Relaxed point defects in Y2Si2O7 (P-1)

Each is one defect in a periodic cell, named by the atoms that it adds and removes. Nearby atoms may have rearranged, and its site needn't be the most stable one. Unless it was free, the lattice is the bulk crystal's, which may come from another functional.

One interstitial H atom (HO56Si16Y16, charge -3), loosely relaxed in r2SCAN:
89
Lattice="-6.3989 -6.6304 -0.0028 -6.8168 6.6374 0.0143 0.2058 0.9297 -11.9933" pbc="T T T"
O -11.534 1.48 -11.943
O -4.883 1.506 -11.93
O -6.397 -1.367 -11.016
O -6.572 5.317 -11.033
O -8.254 -3.776 -10.851
O -8.452 2.823 -10.771
Y -10.889 -0.286 -10.65
Y -5.963 -3.642 -10.619
Y -4.287 -0.288 -10.644
Si -7.449 -0.161 -10.599
Si -0.825 -0.131 -10.62
O -3.982 -2.562 -10.473
Y -6.175 3.012 -10.526
O -4.202 4.079 -10.461
O -2.17 -0.571 -9.855
Si -3.128 3.009 -9.882
O -6.287 -5.744 -9.756
O -8.738 -0.648 -9.777
O -6.439 0.822 -9.789
Si -9.746 3.014 -9.836
O -10.607 1.684 -9.47
O -3.945 1.667 -9.482
H -7.051 5.188 -8.604
O -5.801 -3.235 -8.286
O -9.009 -3.117 -8.327
O -11.201 -0.712 -8.275
O -9.244 3.52 -8.273
O -4.46 -0.829 -8.189
O -5.971 3.312 -8.146
O -8.103 1.182 -7.684
Y -8.956 -0.877 -7.583
Y -2.079 -0.89 -7.646
Y -5.766 1.148 -7.626
Y -12.321 1.265 -7.625
O -1.409 1.248 -7.476
Si -5.85 4.83 -7.525
Si -5.439 -1.913 -7.436
Si -8.957 2.379 -7.078
Si -2.45 2.403 -7.093
O -6.753 -1.051 -7.037
O -10.373 1.728 -6.587
O -3.815 1.744 -6.571
O -6.816 5.793 -6.528
O -4.685 4.434 -6.233
O -4.637 -2.359 -6.061
O -8.209 -3.298 -5.899
O -8.289 3.198 -5.845
O -2.62 -0.825 -5.454
O -6.46 1.373 -5.536
O -9.218 -0.632 -5.356
O -6.069 -4.688 -5.107
Si -10.586 -1.399 -4.905
Si -3.965 -1.467 -4.847
Si -7.341 -3.805 -4.57
O -11.57 -0.256 -4.391
O -4.964 -0.339 -4.357
Y -0.693 -0.25 -4.372
Y -10.608 1.772 -4.363
Y -4.514 1.891 -4.414
Si -7.225 2.844 -4.42
Y -7.279 -0.274 -4.3
O -1.893 1.746 -3.788
O -6.948 -2.497 -3.709
O -8.386 1.742 -3.696
O -3.919 4.102 -3.719
O -3.767 -2.613 -3.65
O -7.482 4.344 -3.641
O -9.032 -0.698 -2.505
O -2.57 -0.676 -2.464
O -6.555 0.118 -2.177
O -10.901 1.592 -2.19
O -4.315 1.645 -2.195
O -6.798 6.782 -2.229
Si -3.318 -2.059 -2.081
Si -9.887 -2.037 -2.142
O -8.839 -3.095 -1.506
Y -6.868 -2.035 -1.388
Si -12.21 1.122 -1.385
Si -5.59 1.15 -1.362
Y -2.173 1.269 -1.399
O -9.074 3.543 -1.414
Y -7.08 4.618 -1.423
Y -8.724 1.281 -1.339
O -11.178 -1.844 -1.203
O -4.607 -1.899 -1.126
O -6.437 -4.306 -0.98
O -6.667 2.319 -0.906
O -1.457 -0.467 -0.068
O -8.139 -0.517 -0.032

One interstitial H atom (HO56Si16Y16, charge -2, atomic moments summing to 0.6 μB), loosely relaxed in r2SCAN:
89
Lattice="-6.3989 -6.6304 -0.0028 -6.8168 6.6374 0.0143 0.2058 0.9297 -11.9933" pbc="T T T"
O -11.502 1.488 -11.945
O -4.969 1.472 -11.886
O -6.573 5.305 -11.061
O -6.397 -1.359 -11.007
O -1.873 2.822 -10.859
O -8.476 2.818 -10.811
Y -10.883 -0.297 -10.653
Y -5.972 -3.635 -10.618
Y -4.29 -0.286 -10.624
Si -7.452 -0.158 -10.577
Si -0.827 -0.148 -10.639
O -3.997 -2.561 -10.478
Y -6.187 3.006 -10.526
O -4.209 4.068 -10.466
O -2.17 -0.577 -9.864
Si -9.76 3.01 -9.86
Si -3.139 3 -9.882
O -6.285 -5.749 -9.791
O -8.74 -0.648 -9.754
O -6.467 0.825 -9.735
O -10.612 1.682 -9.465
O -3.965 1.668 -9.453
H -7.041 5.212 -8.616
O -5.856 -3.198 -8.271
O -9.015 -3.118 -8.331
O -11.19 -0.721 -8.261
O -9.247 3.501 -8.295
O -4.473 -0.816 -8.175
O -5.991 3.322 -8.139
Y -2.084 -0.898 -7.659
Y -12.351 1.255 -7.674
Y -8.952 -0.893 -7.566
O -8.085 1.178 -7.571
Y -5.744 1.191 -7.608
O -1.421 1.241 -7.491
Si -5.849 4.836 -7.516
Si -5.451 -1.893 -7.411
Si -9.035 2.361 -7.099
Si -2.455 2.398 -7.102
O -6.715 -0.983 -6.916
O -10.431 1.683 -6.618
O -3.811 1.745 -6.545
O -6.836 5.786 -6.528
O -4.719 4.425 -6.2
O -4.611 -2.386 -6.07
O -8.213 -3.293 -5.913
O -8.461 3.209 -5.825
O -2.61 -0.805 -5.447
O -6.414 1.759 -5.428
O -9.204 -0.668 -5.343
O -6.106 -4.701 -5.08
Si -3.968 -1.451 -4.878
Si -10.593 -1.392 -4.894
Si -7.365 -3.787 -4.572
O -4.994 -0.294 -4.483
Si -7.407 2.766 -4.519
Y -0.675 -0.257 -4.371
O -11.564 -0.232 -4.396
Y -10.701 1.822 -4.388
Y -7.277 -0.273 -4.286
Y -4.358 1.866 -4.318
O -1.933 1.766 -3.797
O -7.199 4.222 -3.793
O -3.792 -2.571 -3.659
O -6.955 -2.478 -3.721
O -8.448 1.716 -3.734
O -3.956 4.105 -3.695
O -9.009 -0.705 -2.504
O -2.445 -0.716 -2.548
O -6.54 0.086 -2.185
O -10.89 1.605 -2.203
O -6.768 6.772 -2.232
Si -9.866 -2.035 -2.126
Si -3.275 -2.043 -2.106
O -4.252 1.547 -2.113
O -8.817 -3.105 -1.516
O -9.028 3.531 -1.493
Y -6.849 -2.035 -1.371
Si -12.185 1.12 -1.386
Y -2.122 1.251 -1.371
Y -7.039 4.588 -1.434
Si -5.594 1.118 -1.346
Y -8.743 1.271 -1.316
O -11.15 -1.842 -1.176
O -4.545 -1.851 -1.135
O -6.417 -4.308 -0.979
O -6.66 2.307 -0.92
O -1.463 -0.505 -0.095
O -8.142 -0.524 -0.015

One interstitial H atom (HO56Si16Y16, atomic moments summing to 0.7 μB), loosely relaxed in r2SCAN:
89
Lattice="-6.3989 -6.6304 -0.0028 -6.8168 6.6374 0.0143 0.2058 0.9297 -11.9933" pbc="T T T"
O -11.511 1.473 -11.922
O -4.906 1.476 -11.917
O -6.376 -1.369 -10.997
O -6.583 5.278 -11.019
O -8.475 2.789 -10.826
O -1.883 2.779 -10.847
Y -10.849 -0.324 -10.67
Y -4.258 -0.326 -10.674
Y -5.978 -3.649 -10.602
Si -7.441 -0.174 -10.58
Si -0.833 -0.157 -10.617
Y -6.175 2.98 -10.585
O -3.995 -2.593 -10.472
O -4.209 4.048 -10.449
Si -9.755 2.974 -9.868
Si -3.147 2.974 -9.87
O -6.273 -5.791 -9.759
O -2.145 -0.608 -9.795
O -8.718 -0.658 -9.733
O -6.471 0.833 -9.742
O -10.576 1.635 -9.436
O -3.988 1.647 -9.432
H -7.156 4.973 -8.936
O -9.006 -3.14 -8.32
O -9.233 3.489 -8.304
O -5.863 -3.231 -8.246
O -11.16 -0.81 -8.199
O -4.504 -0.831 -8.204
O -6.056 3.384 -8.158
Y -12.332 1.213 -7.669
Y -5.723 1.172 -7.658
Y -8.887 -0.885 -7.558
Y -2.238 -0.887 -7.599
O -8.007 1.197 -7.459
O -1.397 1.194 -7.467
Si -5.451 -1.919 -7.409
Si -5.665 4.733 -7.353
Si -9.043 2.356 -7.109
Si -2.43 2.363 -7.117
O -6.692 -0.988 -6.893
O -6.874 5.655 -6.729
O -10.407 1.644 -6.607
O -3.795 1.664 -6.605
O -4.547 -2.383 -6.097
O -4.683 4.286 -6.089
O -8.256 -3.353 -5.876
O -8.493 3.26 -5.849
O -2.615 -0.76 -5.375
O -9.199 -0.725 -5.323
O -6.106 -4.739 -5.088
O -6.321 1.897 -5.074
Si -3.975 -1.467 -4.855
Si -10.558 -1.447 -4.818
Si -7.344 -3.809 -4.562
O -11.597 -0.293 -4.457
O -5.007 -0.3 -4.504
Si -7.561 2.821 -4.545
Y -10.742 1.783 -4.368
Y -4.139 1.775 -4.374
Y -7.278 -0.28 -4.269
Y -0.669 -0.292 -4.317
O -1.888 1.731 -3.763
O -3.799 -2.59 -3.651
O -6.943 -2.493 -3.726
O -8.489 1.735 -3.728
O -7.149 4.142 -3.724
O -3.992 4.04 -3.632
O -9.058 -0.726 -2.507
O -2.466 -0.722 -2.538
O -6.555 0.074 -2.199
O -10.922 1.579 -2.198
O -4.319 1.573 -2.204
O -6.766 6.718 -2.214
Si -9.883 -2.064 -2.074
Si -3.283 -2.061 -2.092
O -8.825 -3.132 -1.484
O -9.038 3.512 -1.483
Y -6.85 -2.074 -1.37
Si -12.205 1.09 -1.365
Si -5.598 1.09 -1.362
Y -7.057 4.569 -1.379
Y -2.175 1.238 -1.308
Y -8.791 1.251 -1.284
O -11.157 -1.87 -1.111
O -4.553 -1.868 -1.121
O -6.453 -4.35 -0.967
O -6.666 2.282 -0.951
O -1.502 -0.54 -0.067
O -8.142 -0.556 -0.02

One interstitial S atom (O56SSi16Y16, charge -2), loosely relaxed in r2SCAN:
89
Lattice="-6.3989 -6.6304 -0.0028 -6.8168 6.6374 0.0143 0.2058 0.9297 -11.9933" pbc="T T T"
O -11.355 1.58 -11.968
O -7.865 0.324 -11.949
O -1.431 0.391 -11.933
O -6.234 -1.335 -11.082
O -6.585 5.32 -11.002
O -8.409 2.844 -10.86
O -8.178 -3.726 -10.767
Y -4.105 -0.271 -10.766
Y -5.863 -3.605 -10.658
Y -10.838 -0.248 -10.704
Y -6.092 3.101 -10.632
O -3.874 -2.53 -10.52
Si -0.819 -0.139 -10.536
Si -7.34 -0.234 -10.429
O -4.133 4.123 -10.422
O -6.381 1.042 -9.971
Si -9.669 3.026 -9.874
O -6.197 -5.746 -9.799
O -8.857 -0.472 -9.844
Si -3.076 3.054 -9.827
O -2.041 -0.63 -9.637
O -10.516 1.699 -9.475
O -3.89 1.693 -9.492
O -6.875 -0.979 -8.752
O -5.641 -3.312 -8.43
O -4.47 -0.735 -8.411
O -6.034 3.441 -8.26
O -9.117 3.52 -8.328
O -9.037 -3.107 -8.22
O -11.163 -0.764 -8.202
Si -5.64 -1.787 -7.928
Y -5.728 1.195 -7.882
Y -8.863 -0.778 -7.658
Y -12.324 1.233 -7.687
Y -2.376 -0.888 -7.464
O -7.94 1.261 -7.434
O -1.372 1.268 -7.433
Si -5.68 4.757 -7.399
Si -2.494 2.336 -7.07
Si -8.987 2.43 -7.096
O -6.935 5.651 -6.877
O -3.872 1.548 -6.743
O -10.362 1.705 -6.636
O -4.043 -2.148 -6.323
S -6.78 -1.637 -6.235
O -4.753 4.301 -6.094
O -8.393 3.299 -5.831
O -8.604 -3.653 -5.571
O -9.271 -0.638 -5.293
O -2.578 -0.452 -5.201
O -6.129 -4.64 -4.987
Si -3.902 -1.394 -4.905
O -6.264 1.926 -4.924
Si -10.601 -1.42 -4.837
O -11.653 -0.253 -4.515
Y -4.029 1.725 -4.457
Si -7.518 2.854 -4.488
Si -7.4 -3.8 -4.392
O -4.973 -0.318 -4.391
Y -10.706 1.802 -4.402
Y -0.657 -0.224 -4.192
Y -7.305 -0.216 -4.135
O -3.724 -2.558 -3.708
O -8.491 1.782 -3.7
O -7.17 4.19 -3.664
O -4.029 4.101 -3.62
O -7.1 -2.484 -3.525
O -1.797 1.701 -3.484
O -9.114 -0.684 -2.42
O -2.407 -0.749 -2.424
O -10.951 1.637 -2.261
O -4.355 1.664 -2.327
Si -3.29 -2.083 -2.112
Si -9.946 -2.043 -2.052
O -6.541 0.081 -2.094
O -6.692 6.639 -2.127
O -9.073 3.476 -1.462
O -8.919 -3.108 -1.405
Si -12.189 1.121 -1.387
Si -5.541 1.144 -1.393
Y -6.908 -2.06 -1.287
Y -7.134 4.576 -1.336
O -4.569 -1.876 -1.164
Y -2.309 1.283 -1.203
Y -8.806 1.213 -1.143
O -4.826 4.767 -1.086
O -6.489 -4.385 -0.97
O -6.638 2.292 -0.93
O -4.775 0.693 -0.042

One interstitial S atom (O56SSi16Y16), loosely relaxed in r2SCAN:
89
Lattice="-6.3989 -6.6304 -0.0028 -6.8168 6.6374 0.0143 0.2058 0.9297 -11.9933" pbc="T T T"
O -4.876 1.466 -11.974
O -11.573 1.495 -11.86
S -8.788 3.821 -11.825
O -6.382 -1.286 -11.081
O -1.886 2.842 -10.867
O -6.46 5.388 -10.944
Y -10.825 -0.257 -10.669
Y -4.215 -0.294 -10.697
Y -6.195 3.066 -10.694
Y -6.059 -3.596 -10.603
Si -7.413 -0.077 -10.639
Si -0.806 -0.126 -10.586
O -4.213 4.08 -10.494
O -4.163 -2.524 -10.193
O -8.469 3.045 -10.194
Si -3.149 3.031 -9.888
O -8.693 -0.578 -9.8
O -6.447 0.912 -9.785
O -6.315 -5.699 -9.731
O -2.087 -0.62 -9.74
O -3.92 1.664 -9.452
Si -9.941 3.101 -9.51
O -10.618 1.663 -9.276
O -9.053 -3.027 -8.329
O -6.093 3.469 -8.291
O -5.975 -3.163 -8.225
O -11.172 -0.761 -8.22
O -4.606 -0.729 -8.178
O -9.509 3.657 -7.993
Y -5.752 1.303 -7.703
Y -8.956 -0.679 -7.63
Y -2.356 -0.649 -7.596
Y -12.365 1.261 -7.641
O -1.388 1.331 -7.5
O -8.03 1.369 -7.493
Si -5.545 -1.844 -7.414
Si -5.719 4.773 -7.432
Si -2.44 2.473 -7.145
Si -9.083 2.45 -6.97
O -6.781 -0.909 -6.866
O -6.956 5.701 -6.892
O -3.768 1.665 -6.673
O -10.382 1.595 -6.516
O -4.654 -2.358 -6.111
O -4.817 4.276 -6.125
O -8.3 -3.341 -5.834
O -8.489 3.323 -5.741
O -9.243 -0.798 -5.396
O -2.643 -0.75 -5.373
O -6.116 -4.773 -5.155
O -6.272 1.91 -5.15
Si -10.606 -1.491 -4.872
Si -4.017 -1.462 -4.906
Si -7.333 -3.841 -4.586
O -11.615 -0.321 -4.467
O -5.017 -0.278 -4.549
Si -7.493 2.801 -4.543
Y -7.26 -0.371 -4.42
Y -10.802 1.776 -4.353
Y -4.089 1.752 -4.435
Y -0.681 -0.345 -4.296
O -8.441 1.637 -3.851
O -6.875 -2.541 -3.757
O -1.845 1.699 -3.766
O -3.861 -2.581 -3.709
O -4.014 3.996 -3.677
O -7.069 4.104 -3.701
O -8.94 -0.866 -2.617
O -2.427 -0.727 -2.597
O -6.494 0.051 -2.288
O -4.192 1.468 -2.278
Si -3.283 -2.044 -2.202
O -10.878 1.464 -2.209
O -6.766 6.711 -2.185
Si -9.864 -2.121 -2.131
O -8.985 3.468 -1.829
Y -8.623 1.128 -1.633
O -8.812 -3.166 -1.493
Y -6.831 -2.077 -1.421
Si -5.499 1.053 -1.45
Si -12.176 1.074 -1.341
Y -2.114 1.216 -1.338
Y -7.011 4.542 -1.343
O -4.494 -1.894 -1.162
O -11.109 -1.812 -1.163
O -6.485 2.317 -1.151
O -6.405 -4.326 -1.003
O -1.522 -0.553 -0.043
O -8.113 -0.379 -0.045

One interstitial S atom (O56SSi16Y16, charge +2), loosely relaxed in r2SCAN:
89
Lattice="-6.3989 -6.6304 -0.0028 -6.8168 6.6374 0.0143 0.2058 0.9297 -11.9933" pbc="T T T"
O -7.8 0.539 -11.879
O -4.957 1.449 -11.934
O -11.545 1.592 -11.873
S -9.362 1.174 -11.779
O -6.375 -1.38 -11.061
O -6.657 5.163 -10.979
O -1.905 2.754 -10.868
O -8.834 2.465 -10.844
Y -4.241 -0.324 -10.669
Y -6.088 -3.672 -10.573
Si -0.867 -0.229 -10.61
Y -6.09 2.938 -10.565
Y -11.014 -0.414 -10.467
Si -7.368 -0.263 -10.455
O -4.215 4.024 -10.467
O -4.101 -2.584 -10.414
Si -3.15 2.956 -9.875
O -2.167 -0.691 -9.794
O -8.704 -0.708 -9.721
O 0.12 0.734 -9.739
O -6.449 0.8 -9.679
Si -10.003 2.958 -9.723
O -4.017 1.644 -9.461
O -10.773 1.626 -9.296
O -9.2 3.455 -8.367
O -9.021 -3.156 -8.343
O -5.919 -3.212 -8.202
O -11.107 -0.856 -8.153
O -4.522 -0.832 -8.166
O -6.078 3.397 -8.216
Y -2.238 -0.901 -7.582
Y -12.383 1.19 -7.603
Y -5.716 1.198 -7.597
Y -8.858 -0.95 -7.522
O -8.024 1.156 -7.462
O -1.429 1.19 -7.51
Si -5.456 -1.917 -7.361
Si -5.674 4.698 -7.354
Si -9.02 2.348 -7.125
Si -2.445 2.355 -7.133
O -6.891 5.666 -6.856
O -6.678 -0.984 -6.784
O -10.401 1.709 -6.596
O -3.796 1.664 -6.597
O -4.522 -2.38 -6.061
O -8.396 3.377 -6.008
O -4.773 4.253 -6.031
O -8.293 -3.328 -5.904
O -2.578 -0.736 -5.378
O -9.209 -0.776 -5.338
O -6.17 -4.744 -5.196
O -6.297 1.911 -5.183
Si -3.94 -1.414 -4.85
Si -10.597 -1.418 -4.818
Si -7.515 2.885 -4.702
Si -7.366 -3.792 -4.611
O -11.609 -0.227 -4.51
O -4.966 -0.243 -4.515
Y -7.223 -0.302 -4.425
Y -10.87 1.913 -4.439
Y -4.145 1.86 -4.379
Y -0.679 -0.271 -4.3
O -8.531 1.774 -4.008
O -6.876 -2.494 -3.787
O -1.885 1.776 -3.764
O -7.13 4.134 -3.765
O -3.766 -2.527 -3.639
O -4.021 4.108 -3.588
O -2.408 -0.665 -2.556
O -8.929 -0.734 -2.497
O -6.539 0.169 -2.289
O -10.89 1.633 -2.252
O -13.108 0.124 -2.206
O -4.259 1.601 -2.191
Si -9.84 -2.022 -2.062
Si -3.233 -1.992 -2.102
Y -8.58 1.451 -1.839
O -8.776 -3.078 -1.457
Y -6.774 -2.072 -1.482
O -8.97 3.583 -1.516
Si -5.554 1.119 -1.387
Si -12.161 1.168 -1.385
Y -6.973 4.616 -1.377
Y -2.134 1.272 -1.324
O -11.084 -1.756 -1.063
O -4.503 -1.824 -1.124
O -6.429 -4.292 -1
O -6.606 2.327 -0.963
O -1.451 -0.551 -0.059

One interstitial S atom (O56SSi16Y16, charge -1, atomic moments summing to 0.8 μB), loosely relaxed in r2SCAN:
89
Lattice="-6.3989 -6.6304 -0.0028 -6.8168 6.6374 0.0143 0.2058 0.9297 -11.9933" pbc="T T T"
O -1.393 0.397 -11.961
O -11.402 1.58 -11.924
O -6.29 -1.277 -11.014
O -6.534 5.339 -11.012
O -8.402 2.866 -10.905
O -8.196 -3.757 -10.758
Y -4.069 -0.308 -10.751
Y -10.788 -0.267 -10.718
Y -5.904 -3.574 -10.605
Si -7.412 -0.123 -10.616
Si -0.774 -0.121 -10.561
Y -6.102 3.087 -10.641
O -3.883 -2.572 -10.525
O -4.134 4.112 -10.442
O -6.51 1.025 -9.912
Si -9.648 3 -9.892
O -6.18 -5.726 -9.785
O -8.724 -0.607 -9.826
Si -3.094 3.041 -9.823
O -1.999 -0.632 -9.678
O -10.392 1.619 -9.468
O -3.937 1.688 -9.503
O -5.524 -3.321 -8.378
O -4.345 -0.761 -8.43
O -6.034 3.431 -8.279
O -9.1 3.51 -8.342
O -9.057 -3.121 -8.214
O -6.687 -0.946 -8.225
O -11.119 -0.785 -8.219
Y -5.712 1.177 -7.887
Si -5.327 -1.876 -7.684
Y -12.309 1.207 -7.678
Y -8.878 -0.769 -7.645
Y -2.267 -0.871 -7.511
O -1.367 1.281 -7.431
Si -5.654 4.739 -7.426
O -7.94 1.245 -7.345
Si -2.514 2.322 -7.06
Si -8.982 2.437 -7.089
O -6.887 5.674 -6.922
O -3.882 1.524 -6.73
O -10.377 1.76 -6.609
O -4.132 -2.106 -6.388
S -6.875 -1.821 -6.198
O -4.764 4.277 -6.098
O -8.404 3.362 -5.851
O -8.662 -3.697 -5.539
O -9.316 -0.623 -5.316
O -2.569 -0.514 -5.253
O -6.152 -4.659 -4.984
Si -3.915 -1.371 -4.926
O -6.299 1.946 -4.912
Si -10.629 -1.432 -4.843
O -11.691 -0.279 -4.511
O -5.013 -0.299 -4.491
Si -7.548 2.893 -4.5
Si -7.425 -3.819 -4.393
Y -10.737 1.741 -4.377
Y -4.082 1.773 -4.439
Y -7.348 -0.18 -4.171
Y -0.688 -0.221 -4.171
O -3.758 -2.549 -3.755
O -8.53 1.816 -3.724
O -7.183 4.211 -3.661
O -7.097 -2.476 -3.565
O -4.045 4.095 -3.622
O -1.811 1.703 -3.464
O -2.448 -0.715 -2.468
O -9.149 -0.639 -2.498
O -4.34 1.629 -2.286
O -10.967 1.662 -2.225
Si -3.298 -2.063 -2.15
Si -9.932 -2.01 -2.071
O -6.554 0.078 -2.144
O -6.714 6.675 -2.113
O -9.065 3.517 -1.505
Si -5.386 -5.5 -1.361
O -8.89 -3.069 -1.435
Si -5.568 1.126 -1.394
Y -6.865 -2.07 -1.333
Y -7.102 4.584 -1.337
O -4.574 -1.888 -1.187
Y -8.833 1.288 -1.219
Y -2.279 1.294 -1.216
O -11.198 -1.834 -1.092
O -6.648 2.302 -0.962
O -6.489 -4.348 -0.942
O -8.163 -0.564 -0.067
O -4.921 0.628 -0.003

One interstitial S atom (O56SSi16Y16, charge +1, atomic moments summing to 0.7 μB), relaxed in r2SCAN:
89
Lattice="-6.3989 -6.6304 -0.0028 -6.8168 6.6374 0.0143 0.2058 0.9297 -11.9933" pbc="T T T"
O -4.85 1.452 -11.969
O -11.529 1.469 -11.891
S -9.006 3.922 -11.913
O -6.355 -1.317 -11.063
O -6.514 5.293 -10.99
O -1.849 2.794 -10.84
Y -10.833 -0.276 -10.65
Y -6.025 -3.631 -10.619
Y -4.242 -0.274 -10.65
Si -0.787 -0.151 -10.617
Si -7.406 -0.114 -10.633
Y -6.059 3.007 -10.583
O -4.147 4.104 -10.499
O -8.43 3.058 -10.366
O -4.049 -2.578 -10.294
Si -3.105 3.043 -9.87
O -6.229 -5.773 -9.764
O -8.688 -0.604 -9.801
O -2.091 -0.58 -9.771
O -6.442 0.872 -9.765
O -3.984 1.725 -9.464
Si -9.847 3.052 -9.546
O -10.534 1.63 -9.294
O -5.893 -3.182 -8.276
O -9.019 -3.04 -8.316
O -6.088 3.453 -8.264
O -11.15 -0.783 -8.214
O -4.557 -0.75 -8.222
O -9.397 3.629 -8.053
Y -5.729 1.271 -7.662
Y -8.922 -0.701 -7.631
Y -2.304 -0.669 -7.606
Y -12.33 1.242 -7.649
O -7.994 1.34 -7.477
O -1.357 1.325 -7.535
Si -5.494 -1.863 -7.445
Si -5.694 4.759 -7.413
Si -2.407 2.456 -7.133
Si -9.039 2.436 -6.976
O -6.73 -0.933 -6.895
O -6.926 5.698 -6.875
O -3.734 1.643 -6.664
O -10.359 1.609 -6.536
O -4.595 -2.366 -6.144
O -4.788 4.256 -6.119
O -8.263 -3.35 -5.833
O -8.459 3.312 -5.742
O -9.211 -0.802 -5.399
O -2.613 -0.748 -5.389
O -6.099 -4.785 -5.15
O -6.259 1.889 -5.13
Si -10.572 -1.503 -4.875
Si -3.98 -1.473 -4.924
Si -7.309 -3.845 -4.574
O -11.584 -0.333 -4.475
O -4.993 -0.305 -4.544
Si -7.478 2.79 -4.529
Y -7.235 -0.378 -4.416
Y -4.069 1.725 -4.413
Y -10.781 1.76 -4.37
Y -0.65 -0.337 -4.323
O -8.431 1.639 -3.819
O -1.83 1.701 -3.753
O -3.812 -2.59 -3.719
O -6.846 -2.545 -3.747
O -3.982 3.981 -3.684
O -7.065 4.093 -3.678
O -8.936 -0.878 -2.624
O -2.475 -0.672 -2.618
O -6.505 0.067 -2.273
Si -3.287 -2.004 -2.221
O -10.862 1.489 -2.214
O -4.279 1.584 -2.239
O -6.732 6.704 -2.219
Si -9.84 -2.15 -2.141
O -8.968 3.521 -1.771
Y -8.654 1.066 -1.62
O -8.781 -3.173 -1.489
Y -6.809 -2.091 -1.416
Si -12.162 1.07 -1.359
Si -5.553 1.079 -1.405
Y -6.92 4.575 -1.37
Y -2.131 1.224 -1.335
O -11.085 -1.851 -1.168
O -4.481 -1.916 -1.157
O -6.396 -4.347 -0.996
O -6.627 2.267 -0.985
O -1.45 -0.553 -0.083
O -8.101 -0.427 -0.048

One interstitial Zn atom (O56Si16Y16Zn, charge +2), loosely relaxed in r2SCAN:
89
Lattice="-6.3989 -6.6304 -0.0028 -6.8168 6.6374 0.0143 0.2058 0.9297 -11.9933" pbc="T T T"
O -11.534 1.451 -11.884
O -4.907 1.475 -11.915
Zn -9.235 4.575 -11.618
O -6.368 -1.348 -11.012
O -6.548 5.267 -11.033
O -1.854 2.752 -10.851
O -8.498 2.894 -10.778
Y -10.806 -0.336 -10.665
Si -0.754 -0.126 -10.664
Y -6.025 -3.637 -10.604
Si -7.437 -0.153 -10.603
Y -6.113 3 -10.575
O -3.95 -2.599 -10.471
Y -4.424 -0.176 -10.532
O -4.166 4.054 -10.495
O -2.12 -0.723 -9.979
Si -3.106 3.007 -9.872
O -8.709 -0.642 -9.766
O -6.276 -5.784 -9.74
O -6.468 0.849 -9.74
Si -9.768 2.932 -9.738
O -10.562 1.599 -9.378
O -3.969 1.693 -9.415
O -5.832 -3.2 -8.282
O -8.993 -3.095 -8.328
O -11.131 -0.804 -8.227
O -4.512 -0.788 -8.211
O -6.092 3.431 -8.248
O -9.259 3.522 -8.247
Y -8.882 -0.831 -7.586
Y -2.248 -0.798 -7.635
Y -12.324 1.218 -7.633
Y -5.74 1.247 -7.604
O -8.003 1.242 -7.474
O -1.395 1.238 -7.537
Si -5.449 -1.896 -7.415
Si -5.662 4.741 -7.412
Si -9.029 2.386 -7.052
Si -2.412 2.403 -7.129
O -6.681 -0.966 -6.869
O -6.899 5.673 -6.873
O -10.38 1.644 -6.569
O -3.76 1.669 -6.615
O -4.535 -2.388 -6.121
O -4.737 4.266 -6.118
O -8.219 -3.348 -5.88
O -8.455 3.277 -5.812
O -9.196 -0.76 -5.36
O -2.583 -0.779 -5.426
O -6.081 -4.779 -5.146
O -6.282 1.876 -5.118
Si -10.553 -1.487 -4.86
Si -3.936 -1.489 -4.889
Si -7.299 -3.832 -4.588
O -11.582 -0.329 -4.474
O -4.953 -0.323 -4.5
Si -7.508 2.797 -4.546
Y -7.225 -0.346 -4.352
Y -10.735 1.733 -4.353
Y -4.089 1.743 -4.381
Y -0.645 -0.305 -4.347
O -1.838 1.714 -3.776
O -3.744 -2.605 -3.661
O -6.849 -2.535 -3.744
O -8.439 1.698 -3.743
O -3.96 4.011 -3.66
O -7.096 4.109 -3.704
O -8.937 -0.8 -2.583
O -2.405 -0.71 -2.607
Si -3.226 -2.021 -2.159
O -13.09 0.114 -2.249
O -6.489 0.069 -2.231
O -4.255 1.571 -2.192
Si -9.802 -2.105 -2.126
O -10.814 1.549 -2.143
O -8.745 -3.148 -1.502
Y -8.639 1.114 -1.473
O -8.965 3.54 -1.466
Y -6.786 -2.084 -1.401
Si -5.549 1.095 -1.374
Y -2.098 1.244 -1.364
Y -6.849 4.588 -1.445
Si -12.14 1.09 -1.348
O -11.048 -1.847 -1.139
O -6.373 -4.33 -0.972
O -4.399 -1.894 -1.049
O -6.628 2.286 -0.98
O -1.414 -0.563 -0.134
O -8.109 -0.51 -0.041
